Relaxed surfaces of Ti7Al6 (R-3m)

Miller indices refer to the conventional cell with roughly a = 5.2 Å, c = 27.5 Å. A slab's termination, or an adsorbate's site, needn't be the most stable one. Unless it was free, the lattice is the bulk crystal's, which may come from another functional.

A (10-11) slab (18 Al and 21 Ti atoms, net moment 4.6 μB), relaxed in r2SCAN:
39
Lattice="5.1868 0 0 -2.5934 9.2947 0 0 0 27.624" pbc="T T F"
Al 0 2.155 7.431
Ti 2.593 3.66 7.783
Ti 2.593 0.337 8.131
Al -1.273 6.926 8.747
Al 1.273 6.926 8.747
Ti 0 4.523 9.032
Ti 2.593 9.256 9.097
Al 1.299 2.21 9.805
Al 3.888 2.21 9.805
Ti 2.593 4.729 10.219
Ti 0 9.081 10.884
Al 2.593 7.438 11.082
Ti 0 6.172 11.373
Ti 0 3.812 11.877
Al 2.593 2.622 12.02
Ti 0 0.915 12.31
Ti 2.593 5.302 13.132
Al -1.308 7.761 13.337
Al 1.308 7.761 13.337
Ti 2.593 0.724 13.812
Al 1.286 2.981 14.287
Al 3.901 2.981 14.287
Ti 0 5.44 14.492
Ti 0 0.533 15.314
Al 0 8.12 15.604
Ti 2.593 6.93 15.747
Ti 2.593 4.57 16.251
Al 0 3.304 16.542
Ti 2.593 1.66 16.74
Ti 0 6.012 17.405
Al -1.294 8.532 17.819
Al 1.294 8.532 17.819
Ti 0 1.486 18.527
Ti 2.593 6.219 18.592
Al 1.321 3.816 18.877
Al 3.866 3.816 18.877
Ti 2.593 1.11 19.493
Ti 0 7.082 19.841
Al 2.593 8.586 20.193

A (0001) slab (12 Al and 14 Ti atoms, net moment 0.3 μB), relaxed in r2SCAN with the first 12 atoms held:
26
Lattice="5.1868 0 0 -2.5934 4.4919 0 0 0 31.3114" pbc="T T F"
Ti 0 0 12.333
Ti 2.593 1.497 12.421
Ti 0 2.995 13.543
Al 1.308 0.755 14.788
Al 3.878 0.755 14.788
Al 2.593 2.981 14.788
Ti 0 2.995 16.523
Ti 0 0 16.963
Ti 2.593 1.497 17.404
Al 0 1.511 19.139
Al -1.285 3.737 19.139
Al 1.285 3.737 19.139
Ti 0 0 7.52
Ti 2.593 1.497 7.541
Ti 0 2.995 8.49
Al 1.298 0.75 9.917
Al 3.889 0.75 9.917
Al 2.593 2.993 9.917
Ti 0 2.995 11.224
Ti 2.593 1.497 20.378
Ti 0 2.995 21.494
Ti 0 0 21.552
Ti 2.593 1.497 22.861
Al 0 1.501 23.943
Al -1.293 3.741 23.943
Al 1.293 3.741 23.943

A (01-12) slab (18 Al and 21 Ti atoms, net moment 7.2 μB), relaxed in r2SCAN:
39
Lattice="5.1868 0 0 0 9.6497 0 0 0 26.1144" pbc="T T F"
Al 1.328 5.027 7.324
Al 3.858 5.027 7.324
Ti 0 2.502 7.617
Ti 2.593 7.618 7.808
Al 0 9.435 7.778
Ti 2.593 0.848 8.509
Ti 0 6.925 8.622
Ti 2.593 3.15 9.164
Al 0 4.418 9.54
Ti 2.593 5.977 10.074
Ti 0 1.624 10.163
Al 1.291 8.678 10.153
Al 3.896 8.678 10.153
Ti 2.593 1.066 11.6
Al 1.283 3.64 11.655
Al 3.904 3.64 11.655
Ti 0 6.358 11.815
Al 2.593 8.015 12.295
Ti 0 9.164 12.698
Ti 2.593 5.468 13.057
Ti 0 1.772 13.416
Al 2.593 2.921 13.819
Ti 0 4.577 14.299
Ti 2.593 0.22 14.514
Al 1.283 7.296 14.459
Al 3.904 7.296 14.459
Al 1.291 2.257 15.961
Al 3.896 2.257 15.961
Ti 2.593 4.959 16.04
Ti 0 9.312 15.951
Al 0 6.518 16.574
Ti 2.593 7.785 16.95
Ti 0 4.01 17.492
Ti 2.593 0.438 17.605
Al 0 1.5 18.337
Ti 2.593 3.318 18.307
Ti 0 8.433 18.498
Al 1.328 5.908 18.791
Al 3.858 5.908 18.791

A (10-14) slab (36 Al and 42 Ti atoms, net moment 10.7 μB), relaxed in r2SCAN:
78
Lattice="10.3736 0 0 0 10.9554 0 0 0 25.9837" pbc="T T F"
Ti 0 0.542 7.487
Al 3.894 8.404 7.825
Al 6.477 8.403 7.822
Al 1.32 8.774 7.824
Al 9.046 8.781 7.822
Ti 5.181 5.496 8.039
Ti 0.003 4.967 8.112
Al 2.488 3.393 8.434
Al 7.891 3.391 8.436
Ti 2.492 6.355 8.842
Ti 7.88 6.361 8.843
Ti 2.504 0.421 9.018
Ti 7.87 0.43 9.022
Al 5.189 10.054 9.484
Ti 10.368 2.079 9.734
Ti 5.188 2.162 9.723
Al 10.37 10.014 9.72
Ti 10.368 7.149 9.965
Ti 5.191 7.158 10.037
Ti 2.585 8.892 10.421
Ti 7.788 8.891 10.425
Al 3.903 4.692 10.527
Al 6.471 4.693 10.513
Al 1.282 4.643 10.605
Al 9.085 4.644 10.599
Ti 2.649 2.415 10.968
Ti 7.724 2.414 10.971
Al 1.288 0.221 11.638
Al 3.911 0.18 11.573
Al 6.462 0.182 11.581
Al 9.084 0.224 11.646
Ti 2.589 6.947 11.809
Ti 7.784 6.947 11.841
Ti 5.189 8.791 12.373
Ti 10.37 8.799 12.395
Ti 5.179 2.887 12.504
Al 5.203 5.843 12.49
Al 10.358 5.873 12.5
Ti 0.005 2.885 12.6
Ti 2.589 4.483 13.384
Al 2.609 1.495 13.483
Al 7.764 1.524 13.493
Ti 7.788 4.48 13.479
Ti 2.597 9.524 13.589
Ti 7.778 9.531 13.61
Ti 5.183 0.42 14.143
Ti 0.004 0.42 14.175
Al 1.305 7.146 14.346
Al 3.883 7.143 14.338
Al 6.505 7.185 14.402
Al 9.056 7.188 14.41
Ti 5.244 4.953 15.013
Ti 10.318 4.952 15.016
Al 1.312 2.724 15.379
Al 3.882 2.723 15.384
Al 6.496 2.675 15.471
Al 9.064 2.676 15.457
Ti 0.009 9.431 15.563
Ti 5.179 9.432 15.558
Ti 7.776 0.209 15.947
Ti 2.599 0.218 16.019
Ti 7.779 5.205 16.26
Ti 2.599 5.288 16.25
Al 2.597 8.308 16.264
Al 7.778 8.269 16.5
Ti 0.089 6.946 16.966
Ti 5.097 6.937 16.962
Ti 0.102 1.012 17.142
Ti 5.087 1.006 17.141
Al 0.106 3.974 17.549
Al 5.076 3.976 17.548
Ti 7.786 1.871 17.945
Ti 2.591 2.4 17.871
Al 1.273 9.549 18.16
Al 3.921 9.542 18.161
Al 6.49 9.919 18.162
Al 9.073 9.919 18.159
Ti 2.593 6.825 18.497

A (20-25) slab (30 Al and 35 Ti atoms, net moment 3.2 μB), relaxed in r2SCAN:
65
Lattice="5.1868 0 0 -2.5934 19.8153 0 0 0 24.2163" pbc="T T F"
Al 2.593 10.61 7.62
Ti 0 12.397 7.648
Al 0 6.061 7.746
Ti 2.594 7.541 7.662
Al 1.318 0.598 7.777
Al 3.869 0.598 7.777
Ti 0 18.059 7.844
Ti 0 3.171 7.863
Al -1.291 15.545 7.948
Al 1.292 15.546 7.948
Ti 2.593 4.859 8.555
Ti 0 9.03 8.61
Ti 2.593 13.28 8.647
Ti 2.594 18.285 9.439
Ti 2.593 2.639 9.472
Ti 2.594 9.061 9.823
Al 0 1.418 9.879
Ti 0 13.837 9.913
Al 1.265 6.778 10.046
Al 3.922 6.777 10.046
Al -1.28 11.324 9.977
Al 1.28 11.324 9.977
Al 0 16.669 10.079
Ti 0 4.285 10.281
Ti 0 19.609 10.511
Ti 2.593 15.502 10.606
Ti 0 9.182 11.499
Ti 2.593 13.32 11.619
Ti 2.593 4.785 11.7
Al 1.311 2.303 12.006
Al 3.876 2.303 12.006
Ti 0 0 12.108
Al 2.593 7.703 12.125
Al 0 12.112 12.091
Al -1.282 17.512 12.21
Al 1.283 17.512 12.21
Ti 0 15.03 12.516
Ti 0 6.496 12.597
Ti 2.594 10.633 12.718
Ti 0 4.313 13.61
Ti 2.593 0.207 13.705
Ti 2.593 15.53 13.935
Al 2.593 3.147 14.137
Al 1.314 8.492 14.24
Al 3.873 8.491 14.24
Al -1.328 13.038 14.17
Al 1.328 13.038 14.17
Ti 2.593 5.978 14.304
Al 2.593 18.398 14.338
Ti 0 10.754 14.394
Ti 0 17.176 14.744
Ti 0 1.531 14.778
Ti 0 6.535 15.569
Ti 2.594 10.785 15.606
Ti 0 14.957 15.661
Al 1.302 4.27 16.268
Al 3.884 4.27 16.268
Ti 2.593 1.756 16.372
Ti 2.593 16.644 16.353
Al -1.275 19.217 16.44
Al 1.275 19.217 16.44
Al 2.593 13.754 16.471
Ti 2.593 7.419 16.568
Al 0 9.206 16.596
Ti 0 12.274 16.554

A (11-20) slab (24 Al and 28 Ti atoms, net moment 8.2 μB), relaxed in r2SCAN:
52
Lattice="8.9838 0 0 2.9946 9.1733 0 0 0 25.0969" pbc="T T F"
Al 8.005 2.338 7.379
Al 3.974 6.835 7.379
Ti 0 0 8.372
Al 1.509 2.214 8.439
Al 10.469 6.96 8.439
Ti 6.204 0.47 8.91
Ti 6.015 3.4 8.879
Ti 2.98 4.609 8.907
Ti 8.999 4.565 8.907
Ti 5.963 5.774 8.879
Ti 5.774 8.703 8.91
Al 3.729 2.118 9.76
Al 8.25 7.055 9.76
Al 8.315 2.067 9.987
Al 3.663 7.106 9.987
Ti 4.492 0 11.166
Ti 1.513 3.4 11.204
Ti 4.494 4.615 11.212
Ti 7.485 4.558 11.212
Ti 10.466 5.774 11.204
Ti 1.524 0.462 11.26
Al 6.032 2.142 11.293
Al 5.947 7.031 11.293
Ti 10.455 8.711 11.26
Al 3.748 2.167 12.514
Al 8.231 7.006 12.514
Al 8.24 2.167 12.583
Al 3.739 7.006 12.583
Ti 6.016 0.462 13.837
Al 1.54 2.142 13.804
Al 10.439 7.031 13.804
Ti 5.963 8.711 13.837
Ti 0 0 13.931
Ti 6.005 3.4 13.893
Ti 2.993 4.558 13.885
Ti 8.986 4.615 13.885
Ti 5.974 5.774 13.893
Al 3.823 2.067 15.11
Al 8.155 7.106 15.11
Al 8.221 2.118 15.337
Al 3.758 7.055 15.337
Ti 1.712 0.47 16.187
Ti 1.523 3.4 16.218
Ti 4.507 4.565 16.19
Ti 7.472 4.609 16.19
Ti 10.455 5.774 16.218
Ti 10.266 8.703 16.187
Ti 4.492 0 16.725
Al 6.001 2.214 16.657
Al 5.978 6.96 16.657
Al 3.513 2.338 17.718
Al 8.466 6.835 17.718

A (02-21) slab (30 Al and 35 Ti atoms, net moment 9.3 μB), relaxed in r2SCAN with the first 21 atoms held:
65
Lattice="5.1868 0 0 -2.5934 18.4076 0 0 0 25.5159" pbc="T T F"
Ti 0 5.49 10.803
Al 2.593 6.73 10.917
Al -1.308 15.936 10.897
Al 1.308 15.936 10.897
Ti 0 8.461 11.045
Ti 0 13.427 11.45
Ti 0 18.042 11.827
Ti 2.593 4.25 12.204
Ti 2.593 9.216 12.609
Al 0 10.947 12.737
Al 1.285 1.741 12.757
Al 3.902 1.741 12.757
Ti 2.593 12.187 12.851
Ti 2.593 14.511 13.041
Al 1.308 6.549 13.136
Al 3.878 6.549 13.136
Al 0 15.751 13.156
Ti 2.593 17.482 13.284
Ti 0 4.04 13.689
Ti 0 8.656 14.066
Ti 0 13.271 14.442
Ti 2.593 18.242 7.302
Ti 0 4.477 8.127
Al 2.593 11.375 8.097
Al 1.288 2.005 8.23
Al 3.899 2.005 8.23
Al 1.271 6.895 8.537
Al 3.916 6.895 8.537
Ti 0 9.569 8.475
Ti 0 12.494 8.519
Al 2.593 16.009 8.56
Ti 0 14.916 8.709
Ti 0 17.837 8.97
Ti 2.593 4.383 9.333
Ti 2.593 9.017 9.452
Ti 2.593 13.615 9.978
Ti 0 0.168 10.315
Al 2.593 1.903 10.482
Al -1.303 11.101 10.511
Al 1.303 11.101 10.511
Ti 0 3.116 10.597
Ti 0 18.251 14.87
Al 0 1.492 15.028
Al -1.323 10.752 15.036
Al 1.323 10.752 15.036
Ti 2.593 2.798 15.093
Ti 2.593 5.2 15.333
Al 0 6.396 15.434
Al -1.306 15.594 15.386
Al 1.306 15.594 15.386
Ti 2.593 8.103 15.479
Ti 2.593 13.05 15.982
Ti 2.593 17.658 16.492
Ti 0 3.9 16.55
Ti 0 8.913 16.818
Ti 0 11.748 17.238
Al 1.322 1.406 17.386
Al 3.865 1.406 17.386
Al 2.593 10.402 17.37
Ti 0 14.21 17.36
Ti 0 17.128 17.436
Al 1.301 6.374 17.696
Al 3.886 6.374 17.696
Ti 2.593 3.867 17.759
Al 2.593 15.291 17.817

A (11-26) slab (30 Al and 35 Ti atoms, net moment 9.1 μB), relaxed in r2SCAN with the first 25 atoms held:
65
Lattice="8.9838 0 0 2.9946 10.5381 0 0 0 25.4909" pbc="T T F"
Ti 1.497 1.178 10.755
Al 4.505 7.326 11.252
Al 5.976 2.262 11.368
Ti 8.984 8.41 11.865
Ti 1.497 3.773 12.222
Ti 7.487 4.156 12.439
Al 2.239 6.682 12.391
Al 6.731 6.693 12.371
Ti 5.989 9.387 12.417
Al 3.75 1.63 12.487
Al 8.242 1.618 12.507
Ti 2.995 9.463 12.461
Ti 4.492 4.539 12.656
Ti 8.984 10.44 13.013
Al 8.997 6.049 13.51
Al 1.484 0.986 13.626
Ti 4.492 7.133 14.123
Ti 5.989 2.496 14.48
Al 2.239 5.417 14.628
Al 6.731 5.405 14.649
Al 8.242 0.353 14.745
Ti 2.995 2.879 14.697
Ti 10.481 8.11 14.675
Ti 7.487 8.187 14.718
Al 3.75 0.342 14.765
Ti 5.993 0.228 7.473
Al 11.345 9.122 7.725
Al 6.536 9.241 7.749
Al 8.179 4.097 7.848
Ti 7.258 6.555 7.775
Al 4.05 4.324 7.904
Ti 10.425 6.196 7.97
Ti 8.915 1.329 8.138
Ti 3.184 1.399 8.077
Ti 4.473 7.167 8.412
Ti 6.019 2.395 8.612
Al 1.518 3.541 8.942
Al 8.956 8.484 8.897
Ti 4.47 9.659 9.641
Ti 5.988 5.049 10.02
Ti 7.482 0.138 10.104
Ti 4.491 0.193 10.143
Ti 2.98 5.46 10.098
Al 6.729 7.915 10.072
Al 11.184 7.998 10.105
Al 8.282 2.961 10.218
Al 3.758 2.958 10.252
Ti 8.953 5.845 10.332
Ti 9.007 3.288 14.853
Ti 4.486 9.21 15.246
Al 4.526 4.778 15.848
Al 8.969 10.295 15.897
Ti 9.005 5.876 16.269
Ti 1.436 1.231 16.579
Ti 6.013 6.99 16.742
Ti 4.57 2.094 16.848
Ti 3.028 6.983 16.777
Al 2.254 4.087 16.972
Al 6.795 4.146 16.997
Ti 7.511 1.613 17.057
Al 11.294 9.559 17.07
Al 6.668 9.731 17.131
Ti 8.957 8.013 17.385
Al 9.078 3.413 17.99
Al 4.512 8.812 18.116

A (02-21) slab (60 Al and 70 Ti atoms, net moment 17.3 μB), relaxed in r2SCAN:
130
Lattice="10.3736 0 0 -2.5934 18.4076 0 0 0 25.8926" pbc="T T F"
Ti 7.776 18.21 7.34
Ti 5.184 4.409 8.144
Ti 0.003 4.451 8.13
Al 2.593 11.424 8.063
Al 7.78 11.409 8.075
Al 1.317 1.967 8.235
Al 9.057 1.97 8.238
Al 3.924 1.925 8.26
Al 6.45 1.927 8.26
Ti 0.001 9.574 8.439
Ti 5.186 9.57 8.439
Al 1.269 6.892 8.487
Al 3.916 6.88 8.485
Al 6.458 6.875 8.488
Al 9.103 6.887 8.49
Ti -0.008 12.486 8.534
Ti 5.195 12.486 8.535
Al 7.781 15.948 8.538
Al 2.594 16.346 8.518
Ti 0.074 14.945 8.681
Ti 5.115 14.946 8.683
Ti -0.087 17.81 9.037
Ti 5.274 17.811 9.038
Ti 2.593 4.375 9.342
Ti 7.781 4.373 9.345
Ti 2.595 9.047 9.363
Ti 7.779 9.036 9.372
Ti 2.594 13.657 9.934
Ti 7.78 13.598 10.012
Ti -0.001 0.147 10.344
Ti 5.188 0.207 10.446
Al 2.613 1.89 10.506
Al 7.761 1.891 10.509
Al -1.303 11.085 10.505
Al 1.309 11.1 10.498
Al 3.878 11.101 10.498
Al 6.489 11.085 10.505
Ti -0.001 3.086 10.589
Ti 5.188 3.118 10.643
Ti -0.002 5.485 10.78
Ti 5.188 5.499 10.786
Al 2.595 6.802 10.83
Al 7.778 6.793 10.836
Al -1.315 15.924 10.87
Al 6.502 15.926 10.871
Al 1.331 15.967 10.864
Al 3.857 15.969 10.865
Ti -0.004 8.441 10.992
Ti 5.191 8.445 10.997
Ti 0.011 13.429 11.402
Ti 5.176 13.429 11.401
Ti -0.024 18.025 11.851
Ti 5.212 18.027 11.854
Ti 2.601 4.247 12.211
Ti 7.772 4.245 12.215
Ti 2.592 9.248 12.592
Ti 7.78 9.235 12.573
Al 0.009 10.966 12.733
Al 5.178 10.966 12.734
Al 1.283 1.727 12.8
Al 3.904 1.708 12.802
Al 6.471 1.713 12.805
Al 9.09 1.732 12.803
Ti 7.78 12.144 12.862
Ti 2.593 12.161 12.853
Ti 2.594 14.537 13.04
Ti 7.78 14.554 13.031
Al 1.31 6.577 13.087
Al 3.877 6.582 13.091
Al 6.497 6.564 13.092
Al 9.064 6.558 13.089
Al 0.009 15.732 13.159
Al 5.178 15.732 13.159
Ti 2.594 17.45 13.3
Ti 7.78 17.463 13.319
Ti 0.008 4.045 13.678
Ti 5.179 4.044 13.681
Ti -0.025 8.671 14.038
Ti 5.211 8.673 14.042
Ti 0.011 13.269 14.492
Ti 5.176 13.269 14.491
Ti -0.004 18.253 14.895
Ti 5.191 18.257 14.901
Al 1.33 10.729 15.028
Al 3.856 10.731 15.029
Al -1.316 10.772 15.021
Al 6.502 10.774 15.022
Al 0.002 1.497 15.057
Al 5.185 1.488 15.062
Ti 2.592 2.791 15.106
Ti 7.783 2.805 15.113
Ti 2.592 5.172 15.249
Ti 7.781 5.204 15.304
Al 0.019 6.4 15.384
Al 5.167 6.4 15.386
Ti 2.593 8.083 15.447
Al -1.302 15.613 15.388
Al 1.309 15.597 15.395
Al 3.878 15.597 15.395
Al 6.49 15.613 15.387
Ti 7.781 8.144 15.548
Ti 7.781 13.1 15.881
Ti 2.593 13.04 15.958
Ti -0.001 3.917 16.548
Ti 2.592 17.651 16.529
Ti 7.782 17.662 16.52
Ti 5.188 3.916 16.55
Ti -0.087 8.887 16.854
Ti 5.274 8.888 16.855
Ti 0.072 11.751 17.209
Ti 5.113 11.753 17.211
Al 1.322 1.415 17.405
Al 3.864 1.41 17.407
Al 6.511 1.398 17.405
Al 9.051 1.404 17.403
Al 2.593 10.352 17.374
Al 7.779 10.749 17.355
Ti -0.008 14.211 17.358
Ti 5.195 14.212 17.358
Ti 0.001 17.128 17.453
Ti 5.186 17.124 17.453
Al 1.33 6.363 17.632
Al 3.856 6.365 17.633
Ti 2.596 3.882 17.749
Al 6.463 6.323 17.658
Al 9.097 6.321 17.655
Ti 7.778 3.839 17.763
Al 2.594 15.273 17.83
Al 7.781 15.288 17.817
Ti 7.784 8.488 18.552
